Relaxed surfaces of LaCu4Si2 (Cmmm)

Miller indices refer to the conventional cell with roughly a = 4.2 Å, b = 12.7 Å, c = 4.2 Å. A slab's termination, or an adsorbate's site, needn't be the most stable one. Unless it was free, the lattice is the bulk crystal's, which may come from another functional.

A (041) slab with N added as an adsorbate (Cu24La6NSi12), relaxed in r2SCAN with the first 22 atoms held:
43
Lattice="8.2767 0 0 -2.0692 10.4339 0 0 0 22.0249" pbc="T T F"
Cu 2.07 10.349 6.905
Cu 6.208 10.349 6.905
Cu 0 2.359 7.034
Cu 4.139 2.359 7.034
Si -0.001 4.701 7.239
Si 4.138 4.701 7.239
La 2.068 6.999 7.191
La 6.207 6.999 7.191
Si 0.001 9.338 7.334
Si 4.14 9.338 7.334
Cu 2.07 1.239 7.801
Cu 6.208 1.239 7.801
Cu 2.069 3.738 7.793
Cu 6.207 3.738 7.793
Cu -0.001 3.262 9.292
Cu 4.137 3.262 9.292
Cu 0 5.776 9.365
Cu 4.138 5.776 9.365
Si 0.001 8.113 9.449
Si 4.14 8.113 9.449
La 0 0 9.762
La 4.138 0 9.762
Si 2.068 2.333 10.09
Si 6.207 2.337 10.071
Cu 6.207 4.692 10.108
Cu 2.069 4.655 10.175
Cu 2.07 7.173 10.205
Cu 6.207 7.172 10.195
Cu 0.009 6.748 11.688
Cu 4.128 6.733 11.689
Cu 0.011 9.217 11.747
Cu 4.129 9.185 11.728
Si 6.204 1.048 12.132
Si 2.073 1.093 12.201
Si 2.067 5.766 12.267
Si 6.21 5.868 12.293
La -0.1 3.475 12.485
La 4.237 3.475 12.487
Cu 2.064 8.093 12.477
Cu 6.213 8.146 12.467
Cu 0 0.134 12.635
Cu 4.138 0.109 12.63
N 6.207 4.447 13.214

A (041) slab with N added as an adsorbate (Cu24La6NSi12), relaxed in r2SCAN with the first 22 atoms held:
43
Lattice="8.2767 0 0 -2.0692 10.4339 0 0 0 22.0249" pbc="T T F"
Cu 2.07 10.349 6.905
Cu 6.208 10.349 6.905
Cu 0 2.359 7.034
Cu 4.139 2.359 7.034
Si -0.001 4.701 7.239
Si 4.138 4.701 7.239
La 2.068 6.999 7.191
La 6.207 6.999 7.191
Si 0.001 9.338 7.334
Si 4.14 9.338 7.334
Cu 2.07 1.239 7.801
Cu 6.208 1.239 7.801
Cu 2.069 3.738 7.793
Cu 6.207 3.738 7.793
Cu -0.001 3.262 9.292
Cu 4.137 3.262 9.292
Cu 0 5.776 9.365
Cu 4.138 5.776 9.365
Si 0.001 8.113 9.449
Si 4.14 8.113 9.449
La 0 0 9.762
La 4.138 0 9.762
Si 2.069 2.303 9.978
Si 6.21 2.323 10.081
Cu 2.069 4.634 10.156
Cu 6.209 4.649 10.183
Cu 2.07 7.178 10.218
Cu 6.207 7.166 10.235
Cu -0.012 6.68 11.728
Cu 4.148 6.682 11.727
Cu 4.143 9.138 11.725
Cu -0.003 9.153 11.807
Si 2.072 1.024 12.12
Si 6.213 1.071 12.178
Si 2.074 5.75 12.224
Si 6.201 5.717 12.296
La 0.119 3.365 12.512
La 4.019 3.351 12.509
Cu 2.061 8.038 12.509
Cu 6.217 8.024 12.521
Cu 4.176 0.007 12.583
Cu 8.245 0.004 12.586
N 2.06 2.359 13.216
